Relaxed point defects in ScTaO4 (P2/c)

Each is one defect in a periodic cell, named by the atoms that it adds and removes. Nearby atoms may have rearranged, and its site needn't be the most stable one. Unless it was free, the lattice is the bulk crystal's, which may come from another functional.

One O vacancy (O63Sc16Ta16), relaxed in r2SCAN:
95
Lattice="9.613 -5.6897 0.0156 -19.2259 0 -0.0312 0.2689 5.6897 -10.2177" pbc="T T T"
O -12.815 2.246 -9.908
O -3.187 2.244 -9.892
O 1.61 2.246 -9.891
O -13.036 5.039 -9.76
O -8.245 5 -9.761
O -3.405 5.039 -9.759
O -17.825 5.073 -9.756
Sc 0.226 1.006 -8.95
Ta -6.993 3.836 -8.987
Ta -16.588 3.866 -8.969
Ta -11.793 3.862 -8.959
Ta -2.167 3.864 -8.952
Sc -9.388 1.022 -8.943
Sc -4.571 1.019 -8.936
Sc 5.029 0.993 -8.935
O -5.724 -0.659 -8.152
O 3.922 -0.692 -8.171
O -0.929 -0.652 -8.146
O 8.701 -0.645 -8.142
O -10.77 2.24 -8.014
O -5.963 2.236 -8.004
O -1.142 2.242 -7.997
O 3.652 2.238 -7.998
O -8.114 3.409 -7.417
O -17.683 3.454 -7.37
O -12.873 3.46 -7.352
O -3.249 3.459 -7.345
O -13.101 0.665 -7.204
O -8.295 0.655 -7.201
O -3.483 0.666 -7.183
O 1.325 0.652 -7.191
Sc -9.447 -1.004 -6.403
Sc -4.639 -1.002 -6.389
Sc 0.167 -1.003 -6.393
Sc 4.968 -1.004 -6.396
Ta -11.856 1.839 -6.403
Ta -7.049 1.835 -6.402
Ta -2.23 1.841 -6.39
Ta 2.566 1.838 -6.39
O -10.604 0.665 -5.613
O -5.798 0.669 -5.605
O -0.983 0.667 -5.59
O 3.817 0.666 -5.595
O -6.028 -2.23 -5.462
O 3.563 -2.219 -5.457
O -1.216 -2.227 -5.444
O 8.396 -2.231 -5.425
O -17.741 2.24 -4.811
O -12.94 2.248 -4.801
O -3.33 2.247 -4.79
O -8.144 2.252 -4.803
O -8.359 -0.647 -4.651
O -13.174 -0.652 -4.648
O -3.551 -0.65 -4.629
O 1.247 -0.643 -4.621
Ta -11.926 -1.825 -3.853
Sc -14.326 1.02 -3.861
Ta -7.107 -1.822 -3.846
Ta -2.297 -1.822 -3.834
Ta 2.495 -1.822 -3.832
Sc -9.516 1.007 -3.85
Sc -4.709 1.018 -3.842
Sc 0.1 1.027 -3.82
O -10.674 -0.653 -3.061
O -5.868 -0.632 -3.053
O -1.05 -0.648 -3.032
O 3.737 -0.638 -3.031
O -6.057 -3.396 -2.893
O -1.287 -3.449 -2.893
O 3.518 -3.435 -2.889
O 8.32 -3.443 -2.866
O -8.211 -2.233 -2.267
O -13.011 -2.225 -2.24
O -3.382 -2.223 -2.229
O 1.408 -2.219 -2.226
O -18.07 0.706 -2.052
O -13.248 0.674 -2.09
O -8.43 0.666 -2.087
O -3.623 0.671 -2.084
Ta -2.369 -3.851 -1.284
Ta -7.146 -3.842 -1.286
Ta 2.429 -3.846 -1.28
Ta 7.233 -3.849 -1.259
Sc -14.392 -0.997 -1.303
Sc -9.576 -1.033 -1.304
Sc -4.772 -0.999 -1.299
Sc 0.035 -0.984 -1.267
O -5.95 -5.025 -0.461
O -1.127 -5.032 -0.491
O 3.676 -5.02 -0.485
O 8.487 -5.014 -0.448
O -6.151 -2.232 -0.366
O -10.961 -2.243 -0.337
O -1.342 -2.234 -0.334
O 3.447 -2.222 -0.331
